Relaxed surfaces of Ba5Ru2O10 (P63/mmc)

Miller indices refer to the conventional cell with roughly a = 6.0 Å, c = 18.0 Å. A slab's termination, or an adsorbate's site, needn't be the most stable one. Unless it was free, the lattice is the bulk crystal's, which may come from another functional.

A (11-26) slab (60 Ba, 120 O and 24 Ru atoms, net moment 1.3 μB), relaxed in r2SCAN with the first 72 atoms held:
204
Lattice="10.3338 0 0 0 25.3198 0 0 0 28.4599" pbc="T T F"
O 1.933 5.256 12.12
Ba 6.89 5.256 12.12
O 3.234 17.916 12.12
Ba 8.61 17.916 12.12
O 10.208 1.453 12.538
O 5.293 14.113 12.538
O 7.813 8.078 12.677
O 7.687 20.738 12.677
Ba 5.167 1.695 12.78
O 2.647 7.922 12.833
Ba 0 14.355 12.78
O 2.52 20.582 12.833
O 4.203 4.329 13.045
Ba 1.724 10.333 12.978
O 0.964 16.989 13.045
Ba 3.443 22.993 12.978
Ru 3.446 6.225 13.091
Ru 1.721 18.885 13.091
O 5.167 10.529 13.175
O 0 23.189 13.175
Ru 8.612 2.174 13.259
O 9.37 4.07 13.305
Ru 6.888 14.833 13.259
O 6.131 16.729 13.305
Ba 8.61 10.726 13.372
Ba 6.891 23.386 13.372
O 7.813 0.477 13.517
O 7.687 13.136 13.517
Ba 0 6.704 13.57
Ba 5.167 19.364 13.57
O 2.647 0.321 13.673
O 2.52 12.981 13.673
O 5.041 6.945 13.812
O 0.126 19.605 13.812
Ba 1.723 3.143 14.23
O 7.1 3.143 14.23
Ba 3.443 15.803 14.23
O 8.401 15.803 14.23
O 0.126 12 14.648
O 5.041 24.66 14.648
O 2.647 5.965 14.787
O 2.52 18.625 14.787
O 7.813 5.809 14.943
Ba 5.167 12.242 14.89
O 7.687 18.469 14.943
Ba 0 24.902 14.89
Ba 6.891 8.22 15.088
Ba 8.61 20.88 15.088
O 9.37 2.216 15.155
Ru 8.612 4.112 15.201
O 6.131 14.876 15.155
Ru 6.888 16.772 15.201
O 0 8.416 15.285
O 5.167 21.076 15.285
Ru 3.446 0.061 15.369
O 4.203 1.957 15.415
Ru 1.721 12.721 15.369
O 0.964 14.617 15.415
Ba 3.443 8.613 15.482
Ba 1.724 21.273 15.482
O 2.52 11.023 15.627
O 2.647 23.683 15.627
Ba 5.167 4.591 15.68
Ba 0 17.251 15.68
O 7.687 10.868 15.783
O 7.813 23.528 15.783
O 10.208 4.832 15.922
O 5.293 17.492 15.922
O 1.933 1.03 16.34
Ba 6.89 1.03 16.34
O 3.234 13.69 16.34
Ba 8.61 13.69 16.34
O 6.979 5.632 7.852
O 4.445 9.068 8.069
O 2.848 24.077 8.121
O 1.796 9.336 8.302
Ba 6.925 10.033 8.318
O 8.072 17.816 8.28
Ba 3.234 14.998 8.392
O 1.634 21.098 8.368
O 2.711 11.903 8.498
Ba 2.516 2.21 8.553
O 5.228 18.065 8.583
O 9.267 4.676 8.745
Ba 4.816 6.382 8.66
Ba 0.072 18.871 8.729
O 8.181 12.466 8.79
Ru 1.782 22.85 8.809
Ba 7.115 2.849 8.917
Ru 3.305 10.24 8.893
Ba 7.935 14.959 8.872
Ru 8.313 6.207 9.013
O 9.127 8.036 9.009
O 6.862 0.47 9.077
Ru 6.771 18.798 9.051
O 6.11 20.652 9.143
O 5.358 14.603 9.211
O 2.363 17.349 9.328
O 2.628 4.719 9.391
O 0.565 1.525 9.476
Ba 10.274 11.043 9.472
O 0.273 23.509 9.53
Ba 5.378 23.798 9.499
O 4.961 11.034 9.694
O 6.893 7.448 9.987
O 8.417 19.854 10.038
Ba 1.387 7.378 10.116
Ba 3.587 19.997 10.168
O 5.117 3.856 10.252
O 10.312 16.41 10.378
Ba 8.802 25.264 10.436
O 2.558 22.546 10.469
O 2.804 9.823 10.587
O 7.84 10.059 10.726
O 7.644 22.681 10.731
Ba 0.091 3.7 10.839
O 9.237 6.378 10.919
Ru 8.522 8.261 10.928
Ba 6.66 12.489 10.869
Ba 5.106 16.481 10.934
Ru 6.942 20.951 10.943
Ru 1.633 16.98 11.033
O 6.196 18.976 10.951
Ru 3.489 4.371 11.066
O 2.515 15.274 11.097
O 2.79 2.622 11.226
O 4.177 6.277 11.168
Ba 3.246 12.78 11.225
O 0.946 18.891 11.17
Ba 1.841 0.065 11.289
O 7.86 2.55 11.526
O 0.683 12.206 11.465
O 7.669 15.137 11.529
Ba 10.258 21.527 11.503
O 4.489 24.856 11.5
Ba 5.164 8.83 11.568
O 10.184 8.963 11.578
O 5.305 21.596 11.66
O 10.2 22.646 16.735
O 7.818 3.813 16.913
O 5.331 9.994 16.882
Ba 10.331 10.099 16.903
O 7.641 16.406 16.928
Ba 5.269 22.778 16.944
O 4.487 6.755 17.037
O 0.726 19.399 16.989
O 2.677 3.636 17.065
O 2.397 16.333 17.186
Ba 3.343 18.895 17.165
O 4.22 0.053 17.296
O 0.987 12.692 17.28
Ru 3.511 1.986 17.381
Ru 1.682 14.594 17.382
Ba 0.063 2.504 17.524
Ba 2.046 6.06 17.477
Ru 6.992 10.699 17.533
O 6.272 12.591 17.531
Ru 8.599 23.294 17.511
O 9.301 25.28 17.488
Ba 8.875 6.462 17.625
Ba 5.074 15.264 17.634
O 7.694 8.918 17.729
O 7.879 21.56 17.709
O 2.376 9.211 17.871
Ba 6.71 19.021 18.039
O 2.611 21.756 18.026
O 5.171 2.552 18.053
O 0.065 15.147 18.183
Ba 3.795 11.615 18.331
Ba 1.562 24.335 18.318
O 8.617 11.553 18.444
O 7.078 24.391 18.441
O 0.251 7.921 18.79
Ba 5.227 7.981 19.021
O 4.563 17.448 18.983
Ba 10.127 20.504 18.973
O 4.906 20.802 18.985
O 2.725 1.655 19.088
O 2.542 14.263 19.058
O 9.486 23.526 19.258
Ru 8.661 0.074 19.358
O 9.947 4.086 19.45
Ru 7.207 12.772 19.432
O 8.637 18.495 19.389
Ba 7.376 3.968 19.53
O 6.404 10.939 19.451
Ru 1.873 8.836 19.574
Ba 8.399 16.102 19.554
Ba 5.149 0.22 19.71
O 7.328 6.589 19.66
O 6.264 14.315 19.702
Ru 3.402 21.482 19.663
Ba 0.372 12.56 19.808
Ba 2.592 16.759 19.872
O 10.249 0.83 19.994
O 2.555 7.261 20.037
O 7.462 1.305 20.1
O 3.54 23.209 20.144
Ba 8.583 8.885 20.173
O 3.331 9.836 20.16
O 0.671 9.952 20.396
O 2.331 20.289 20.396
O 8.547 13.36 20.583
Ba 1.079 2.837 20.768

A (21-30) slab (60 Ba, 120 O and 24 Ru atoms), relaxed in r2SCAN with the first 84 atoms held:
204
Lattice="15.794 0 0 0 17.8913 0 0 0 29.2369" pbc="T T F"
O 12.542 13.418 12.173
O 3.021 4.473 12.297
O 10.64 4.473 12.537
O 8.937 11.027 12.569
O 8.937 15.81 12.569
O 1.122 0 12.665
Ba 1.122 2.424 12.665
Ba 1.122 6.522 12.665
O 1.122 8.946 12.665
Ba 1.123 11.369 12.665
Ba 1.123 15.468 12.665
O 9.102 2.082 12.76
O 9.102 6.864 12.76
O 7.398 13.418 12.793
O 15.018 13.418 13.033
O 5.496 4.473 13.157
Ba 13.53 0.278 13.315
Ba 13.531 4.473 13.315
Ba 13.53 8.668 13.315
Ru 13.532 12.047 13.317
Ru 13.532 14.79 13.317
O 3.984 2.085 13.522
O 3.984 6.861 13.522
O 11.963 11.03 13.617
O 11.963 15.807 13.617
O 11.714 2.085 13.666
O 11.714 6.861 13.666
O 3.9 11.03 13.761
O 3.9 15.807 13.761
Ru 10.146 3.101 13.966
Ru 10.146 5.845 13.966
Ba 10.147 9.224 13.968
Ba 10.147 13.418 13.968
Ba 10.147 17.613 13.968
O 2.387 13.418 14.127
O 8.66 4.473 14.251
O 0.485 4.473 14.491
O 14.576 11.027 14.523
O 14.576 15.81 14.523
O 6.761 0 14.618
Ba 6.761 2.424 14.618
Ba 6.761 6.522 14.618
O 6.761 8.946 14.618
Ba 6.761 11.369 14.619
Ba 6.761 15.468 14.619
O 14.741 2.082 14.714
O 14.741 6.864 14.714
O 13.037 13.418 14.746
O 4.863 13.418 14.986
O 11.135 4.473 15.11
Ba 3.375 0.278 15.268
Ba 3.375 4.473 15.269
Ba 3.375 8.668 15.268
Ru 3.377 12.047 15.27
Ru 3.377 14.79 15.27
O 9.622 2.085 15.476
O 9.622 6.861 15.476
O 1.559 2.085 15.619
O 1.559 6.861 15.619
O 1.808 11.03 15.571
O 1.808 15.807 15.571
O 9.539 11.03 15.715
O 9.539 15.807 15.715
Ru 15.784 3.101 15.92
Ru 15.784 5.845 15.92
Ba 15.786 9.224 15.922
Ba 15.786 13.418 15.922
Ba 15.786 17.613 15.922
O 8.026 13.418 16.08
O 14.299 4.473 16.204
O 6.124 4.473 16.444
O 4.421 11.027 16.477
O 4.421 15.81 16.477
O 12.4 0 16.572
Ba 12.4 2.424 16.572
Ba 12.4 6.522 16.572
O 12.4 8.946 16.572
Ba 12.4 11.369 16.572
Ba 12.4 15.468 16.572
O 4.585 2.082 16.667
O 4.585 6.864 16.667
O 2.882 13.418 16.7
O 10.502 13.418 16.94
O 0.98 4.473 17.064
O 3.099 10.968 7.988
O 3.048 15.852 8.057
O 1.393 13.315 8.423
O 15.28 4.475 8.737
Ba 5.719 11.338 8.935
Ba 5.663 15.463 8.939
Ba 3.102 0.353 8.959
Ba 2.891 8.542 9.023
O 13.693 1.92 9.104
O 13.665 7.01 9.09
O 3.844 13.4 9.229
Ru 2.372 11.967 9.287
Ru 2.35 14.814 9.424
O 5.22 9.091 9.599
O 0.821 10.91 9.572
O 5.428 17.794 9.574
Ba 2.112 4.453 9.735
O 0.715 15.73 9.707
O 0.601 2.107 9.821
O 0.58 6.869 9.796
O 8.413 10.982 9.899
O 8.44 15.827 9.889
Ru 14.762 3.101 10.046
Ru 14.755 5.848 10.037
Ba 15.005 9.038 10.163
O 6.862 13.414 10.24
Ba 15.105 13.428 10.243
Ba 15.107 17.801 10.192
O 13.27 4.473 10.446
O 5.017 4.474 10.625
O 3.245 11.181 10.714
O 3.322 15.773 10.721
O 3.431 2.11 10.814
O 3.402 6.819 10.821
Ba 11.628 2.302 10.854
Ba 11.617 6.633 10.854
Ba 11.143 11.249 10.93
O 1.766 13.396 10.874
Ba 11.151 15.595 10.931
Ba 7.71 0.185 11.035
O 15.773 4.484 11.249
Ba 7.735 8.771 11.17
O 9.446 13.41 11.17
Ru 7.908 12.074 11.352
Ru 7.917 14.765 11.35
O 11.36 8.947 11.505
O 11.381 17.889 11.514
O 14.237 2.105 11.678
Ba 7.615 4.47 11.676
O 14.225 6.853 11.664
O 6.34 11.049 11.693
O 14.063 11.082 11.743
O 6.353 15.788 11.687
O 14.056 15.755 11.748
O 6.16 2.151 11.811
O 6.148 6.809 11.8
Ru 4.52 3.089 11.984
Ru 4.515 5.854 11.984
Ba 4.435 9.169 12.031
Ba 4.486 13.436 12.016
Ba 4.476 17.668 12.044
Ba 8.868 0.243 16.993
Ba 8.866 8.694 16.999
Ba 9.069 4.473 17.09
Ru 8.993 12.014 17.264
Ru 8.991 14.82 17.265
O 15.323 2.101 17.529
O 15.316 6.84 17.526
O 7.377 11.036 17.52
Ba 5.884 13.407 17.521
O 7.375 15.801 17.523
O 15.176 10.981 17.649
O 15.172 15.849 17.645
O 7.151 1.974 17.694
O 7.174 6.998 17.707
Ru 5.601 3.143 17.93
Ru 5.614 5.772 17.939
Ba 5.362 9.047 17.948
O 2.571 8.965 17.954
O 13.59 13.414 18.028
Ba 5.346 17.74 17.97
O 2.606 17.86 17.954
O 4.048 4.413 18.079
Ba 2.4 2.356 18.311
O 11.71 4.46 18.341
Ba 2.447 6.563 18.283
Ba 1.999 11.297 18.345
Ba 1.988 15.526 18.343
O 10.129 6.903 18.55
O 10.053 10.993 18.456
O 10.046 15.848 18.456
O 10.107 2.013 18.568
O 8.516 13.418 18.615
O 0.286 13.417 18.82
Ba 14.206 4.476 18.973
O 6.774 4.406 19.065
Ba 14.649 0.145 19.182
Ba 14.677 8.789 19.193
Ru 14.635 12.03 19.232
Ru 14.632 14.797 19.231
O 5.092 2.057 19.392
O 5.11 6.822 19.406
O 12.777 2.022 19.494
O 12.786 6.9 19.492
O 13.066 10.93 19.468
Ba 11.413 13.412 19.495
O 13.058 15.894 19.465
Ba 11.239 9.11 19.678
Ba 11.228 17.709 19.704
Ru 11.188 3.059 19.843
Ru 11.188 5.87 19.838
O 9.667 4.462 20.011
Ba 7.934 6.42 20.132
Ba 7.959 2.48 20.168
O 15.758 10.921 20.207
O 15.751 15.914 20.202
O 14.074 13.416 20.512
O 12.155 4.462 20.83
O 10.489 1.945 21.148
O 10.486 6.99 21.132

A (11-26) slab (60 Ba, 120 O and 24 Ru atoms, net moment 4 μB), relaxed in r2SCAN with the first 74 atoms held:
204
Lattice="10.3338 0 0 0 25.3198 0 0 0 28.0419" pbc="T T F"
O 5.293 0.624 11.702
O 10.208 13.284 11.702
O 1.933 9.482 12.12
Ba 6.89 9.482 12.12
O 3.234 22.142 12.12
Ba 8.61 22.142 12.12
O 10.208 5.679 12.538
O 5.293 18.339 12.538
O 7.813 12.303 12.677
O 7.687 24.963 12.677
Ba 5.167 5.921 12.78
O 2.647 12.148 12.833
Ba 0 18.581 12.78
O 2.52 24.808 12.833
Ba 3.443 1.899 12.978
O 4.203 8.555 13.045
Ba 1.724 14.559 12.978
O 0.964 21.215 13.045
Ru 3.446 10.451 13.091
Ru 1.721 23.111 13.091
O 0 2.095 13.175
O 5.167 14.755 13.175
Ru 8.612 6.399 13.259
O 9.37 8.295 13.305
Ru 6.888 19.059 13.259
O 6.131 20.955 13.305
Ba 6.891 2.292 13.372
Ba 8.61 14.952 13.372
O 7.813 4.702 13.517
O 7.687 17.362 13.517
Ba 0 10.93 13.57
Ba 5.167 23.589 13.57
O 2.647 4.547 13.673
O 2.52 17.207 13.673
O 5.041 11.171 13.812
O 0.126 23.831 13.812
Ba 1.723 7.369 14.23
O 7.1 7.369 14.23
Ba 3.443 20.029 14.23
O 8.401 20.029 14.23
O 5.041 3.566 14.648
O 0.126 16.226 14.648
O 2.647 10.191 14.787
O 2.52 22.85 14.787
Ba 0 3.808 14.89
O 7.813 10.035 14.943
Ba 5.167 16.468 14.89
O 7.687 22.695 14.943
Ba 6.891 12.446 15.088
Ba 8.61 25.106 15.088
O 9.37 6.442 15.155
Ru 8.612 8.338 15.201
O 6.131 19.102 15.155
Ru 6.888 20.998 15.201
O 0 12.642 15.285
O 5.167 25.302 15.285
Ru 3.446 4.287 15.369
O 4.203 6.182 15.415
Ru 1.721 16.946 15.369
O 0.964 18.842 15.415
Ba 1.724 0.179 15.482
Ba 3.443 12.839 15.482
O 2.647 2.589 15.627
O 2.52 15.249 15.627
Ba 5.167 8.817 15.68
Ba 0 21.477 15.68
O 7.813 2.434 15.783
O 7.687 15.094 15.783
O 10.208 9.058 15.922
O 5.293 21.718 15.922
O 1.933 5.256 16.34
Ba 6.89 5.256 16.34
O 3.234 17.916 16.34
Ba 8.61 17.916 16.34
O 3.324 1.096 8.171
O 7.414 9.634 8.166
O 1.843 13.756 8.171
O 8.087 22.294 8.166
Ba 8.702 1.223 8.363
Ba 1.93 6.238 8.383
Ba 6.799 13.882 8.363
Ba 3.237 18.898 8.383
O 10.279 9.91 8.474
O 5.221 22.57 8.474
O 0.774 0.2 8.615
O 4.393 12.86 8.615
O 2.533 3.696 8.727
Ba 4.946 10.376 8.734
O 2.634 16.356 8.727
Ba 0.221 23.036 8.734
Ru 1.817 1.888 8.883
O 7.045 4.385 8.898
Ba 7.361 6.721 8.934
Ru 3.35 14.548 8.883
O 8.456 17.045 8.898
Ba 8.139 19.381 8.934
Ru 8.72 10.544 8.955
Ru 6.781 23.203 8.955
O 9.309 12.433 9.101
O 6.191 25.093 9.101
O 10.09 6.209 9.214
O 5.41 18.869 9.214
O 0.071 2.656 9.446
Ba 5.119 2.788 9.425
O 2.735 8.875 9.359
O 5.096 15.316 9.446
Ba 0.048 15.448 9.425
O 2.432 21.535 9.359
O 7.076 11.592 9.97
Ba 1.6 11.796 10
O 8.425 24.252 9.97
Ba 3.566 24.456 10
O 5.182 7.998 10.359
O 10.319 20.658 10.359
O 2.326 1.559 10.633
O 2.841 14.219 10.633
O 7.681 1.626 10.709
Ba 8.787 4.158 10.695
O 7.82 14.286 10.709
Ba 6.713 16.818 10.695
Ba 0.088 8.085 10.855
O 9.309 10.656 10.864
Ba 5.079 20.745 10.855
O 6.191 23.316 10.864
Ru 3.499 8.53 11.044
Ru 8.585 12.576 10.98
Ru 1.668 21.19 11.044
Ru 6.916 25.236 10.98
O 2.647 6.833 11.173
O 4.213 10.448 11.176
O 2.52 19.492 11.173
O 0.954 23.108 11.176
Ba 1.879 4.3 11.278
Ba 3.288 16.959 11.278
Ba 0.028 0.392 11.533
O 7.826 6.77 11.55
Ba 5.138 13.052 11.533
O 7.675 19.43 11.55
O 4.541 3.773 11.575
O 0.625 16.433 11.575
O 10.188 1.584 16.795
O 5.313 14.244 16.795
O 7.871 7.966 16.942
O 4.524 10.971 16.923
O 7.63 20.626 16.942
O 0.643 23.631 16.923
Ba 5.197 1.62 16.975
Ba 10.303 14.28 16.975
Ba 1.877 10.435 17.19
Ba 3.29 23.095 17.19
O 4.199 4.24 17.295
O 2.777 7.892 17.259
O 0.968 16.9 17.295
O 2.39 20.552 17.259
Ru 3.52 6.153 17.397
Ru 1.646 18.813 17.397
Ru 8.537 2.217 17.508
O 9.272 4.195 17.543
Ru 6.963 14.876 17.508
O 6.229 16.855 17.543
Ba 0.11 6.784 17.614
Ba 5.056 19.444 17.614
O 7.853 0.478 17.7
O 7.648 13.138 17.7
O 2.575 0.574 17.961
Ba 8.83 10.64 17.976
O 2.592 13.233 17.961
Ba 6.67 23.3 17.976
O 5.185 6.682 18.137
O 10.316 19.341 18.137
Ba 1.565 3.133 18.275
Ba 3.602 15.793 18.275
O 7.053 3.258 18.421
O 8.448 15.918 18.421
O 0.318 12.27 18.826
O 4.849 24.93 18.826
Ba 5.335 12.091 18.93
Ba 10.166 24.751 18.93
O 0.429 8.88 19.034
O 4.738 21.54 19.034
O 2.765 5.83 19.095
O 2.402 18.49 19.095
O 9.369 2.481 19.327
O 6.131 15.141 19.327
Ba 7.065 7.845 19.411
O 6.849 10.139 19.354
Ba 8.435 20.505 19.411
O 8.652 22.799 19.354
Ru 8.706 4.306 19.461
Ru 6.795 16.966 19.461
Ru 3.344 0.232 19.648
Ru 1.823 12.891 19.648
Ba 5.022 4.153 19.737
Ba 0.145 16.813 19.737
O 10.22 5.095 19.883
O 5.281 17.755 19.883
Ba 2.423 8.339 19.962
Ba 2.744 20.999 19.962
O 3.482 1.987 20.104
O 1.685 14.647 20.104
O 2.822 11.543 20.238
O 2.345 24.203 20.238
O 7.373 5.106 20.335
O 8.128 17.766 20.335

A (11-24) slab (60 Ba, 120 O and 24 Ru atoms, net moment 1.5 μB), relaxed in r2SCAN with the first 88 atoms held:
204
Lattice="10.3338 0 0 0 21.5119 0 0 0 30.7009" pbc="T T F"
Ru 3.446 6.703 12.281
Ru 6.888 17.459 12.281
Ba 8.61 2.235 12.888
O 2.647 5.09 12.867
Ba 1.724 12.991 12.888
O 7.687 15.846 12.867
O 5.167 2.466 13.043
O 7.813 4.968 13.05
O 1.933 7.844 13.043
Ba 6.89 7.844 13.043
O 7.813 10.72 13.036
O 5.167 13.222 13.043
O 2.52 15.724 13.05
Ba 3.443 18.6 13.043
O 8.401 18.6 13.043
O 2.52 21.476 13.036
Ba 1.724 2.697 13.197
O 2.647 10.598 13.218
Ba 8.61 13.453 13.197
O 7.687 21.354 13.218
Ru 3.446 8.985 13.804
Ru 6.888 19.741 13.804
O 4.203 7.117 14.132
O 6.131 17.873 14.132
O 10.208 4.197 14.198
Ba 0 9.548 14.18
O 0.126 14.953 14.198
Ba 0 20.304 14.18
Ba 5.167 4.482 14.388
O 9.37 6.913 14.437
O 5.041 9.833 14.37
Ba 5.167 15.238 14.388
O 0.964 17.669 14.437
O 5.293 20.589 14.37
Ru 8.612 5.045 14.764
Ru 1.721 15.801 14.764
Ba 3.443 0.577 15.372
O 7.813 3.432 15.35
Ba 6.891 11.333 15.372
O 2.52 14.188 15.35
O 0 0.808 15.526
O 2.647 3.31 15.533
Ba 1.723 6.186 15.526
O 7.1 6.186 15.526
O 2.647 9.062 15.519
O 0 11.564 15.526
O 7.687 14.066 15.533
O 3.234 16.942 15.526
Ba 8.61 16.942 15.526
O 7.687 19.818 15.519
Ba 6.891 1.039 15.681
O 7.813 8.941 15.702
Ba 3.443 11.795 15.681
O 2.52 19.696 15.702
Ru 8.612 7.327 16.288
Ru 1.721 18.083 16.288
O 9.37 5.459 16.615
O 0.964 16.215 16.615
O 5.041 2.539 16.682
Ba 5.167 7.89 16.664
O 5.293 13.295 16.682
Ba 5.167 18.646 16.664
Ba 0 2.824 16.872
O 4.203 5.255 16.92
O 10.208 8.175 16.854
Ba 0 13.58 16.872
O 6.131 16.011 16.92
O 0.126 18.931 16.854
Ru 3.446 3.387 17.248
Ru 6.888 14.143 17.248
O 2.647 1.774 17.834
O 7.687 12.53 17.834
Ba 1.724 9.675 17.855
Ba 8.61 20.431 17.855
O 7.813 1.652 18.017
O 1.933 4.528 18.01
Ba 6.89 4.528 18.01
O 7.813 7.405 18.003
O 5.167 9.906 18.01
O 2.52 12.408 18.017
Ba 3.443 15.284 18.01
O 8.401 15.284 18.01
O 2.52 18.16 18.003
O 5.167 20.662 18.01
O 2.647 7.283 18.185
Ba 8.61 10.137 18.164
O 7.687 18.039 18.185
Ba 1.724 20.893 18.164
Ba 3.349 16.379 7.529
O 2.471 11.624 7.623
Ba 7.57 5.676 7.789
Ba 1.756 6.36 8.026
Ba 8.454 17.102 8.031
O 2.809 19.107 8.037
O 7.511 2.697 8.141
O 7.536 8.262 8.128
O 2.828 8.461 8.229
O 5.605 16.571 8.282
Ba 3.395 0.41 8.389
O 1.669 3.961 8.424
Ba 6.935 10.951 8.372
O 5.919 21.248 8.405
O 8.489 0.229 8.487
O 5.195 13.044 8.469
O 2.742 14.105 8.505
O 8.749 14.878 8.56
O 5.48 5.407 8.696
Ru 3.57 12.295 8.773
Ru 6.948 1.175 8.902
Ba 10.311 2.202 9.248
O 10.086 7.369 9.17
O 4.474 10.633 9.151
Ba 0.141 13.155 9.235
O 0.215 18.23 9.158
O 9.315 10.195 9.448
O 5.237 2.013 9.451
Ba 5.064 7.81 9.527
O 1.059 20.967 9.458
Ba 5.243 18.676 9.575
Ru 1.813 19.068 9.627
Ru 8.558 8.288 9.741
Ba 3.576 3.989 10.019
Ba 6.751 14.755 9.964
O 2.709 17.471 10.173
O 7.779 6.686 10.377
Ba 1.634 9.419 10.444
O 2.919 12.288 10.476
O 7.716 17.476 10.543
O 3.307 20.291 10.525
O 7.456 1.189 10.64
O 2.618 6.608 10.565
O 7.074 9.468 10.587
Ba 8.894 20.245 10.639
O 2.44 1.526 10.708
O 7.782 12.236 10.654
Ba 6.827 4.181 10.77
Ba 3.342 15.083 10.824
O 9.474 3.678 10.998
O 0.626 14.46 11.192
Ru 8.621 10.623 11.29
Ru 1.737 21.359 11.3
O 9.367 8.728 11.591
O 1.068 19.447 11.579
O 5.288 16.666 11.707
Ba 5.112 0.462 11.787
O 5.062 5.895 11.787
Ba 10.244 5.98 11.755
Ba 5.185 11.145 11.797
O 10.217 11.439 11.844
Ba 0.004 16.778 11.761
O 0.11 0.615 11.896
O 4.205 8.581 11.959
O 6.119 19.344 11.967
Ru 3.463 5.666 18.782
Ru 6.859 16.408 18.781
O 4.231 3.797 19.112
Ba 0.125 6.394 19.133
O 6.098 14.547 19.106
Ba 10.152 17.12 19.132
O 10.207 0.936 19.217
Ba 5.324 1.208 19.196
O 0.127 11.718 19.185
O 9.305 3.703 19.325
Ba 5.097 11.872 19.337
O 1.045 14.458 19.325
O 5.262 17.246 19.436
O 5.045 6.498 19.453
Ru 1.777 12.571 19.747
Ru 8.567 1.824 19.758
O 0.633 8.628 20.173
O 9.594 19.377 20.171
Ba 8.784 13.748 20.314
O 7.754 0.218 20.366
O 7.048 3.03 20.397
Ba 1.513 3.114 20.373
Ba 6.968 7.878 20.393
O 2.533 10.946 20.365
O 3.306 13.749 20.405
O 2.711 5.674 20.513
O 7.601 16.422 20.512
Ba 3.256 18.388 20.482
O 7.889 10.545 20.594
Ba 7.047 19.128 20.609
Ba 3.168 8.405 20.682
O 2.183 20.92 20.885
Ru 8.659 4.225 21.126
Ru 1.718 14.955 21.14
O 9.495 2.332 21.439
O 7.388 5.593 21.423
O 0.85 13.115 21.432
Ba 5.14 4.323 21.466
Ba 5.271 14.95 21.523
O 0.219 15.887 21.517
O 10.211 5.037 21.566
Ba 0.058 10.511 21.625
Ru 3.642 0.083 21.732
O 5.499 9.717 21.734
O 6.559 12.62 21.723
O 3.032 16.216 21.662
Ba 10.045 21.213 21.651
O 3.808 1.867 21.786
O 4.819 20.272 21.935
Ru 6.869 10.846 22.182
O 8.088 10.489 23.361
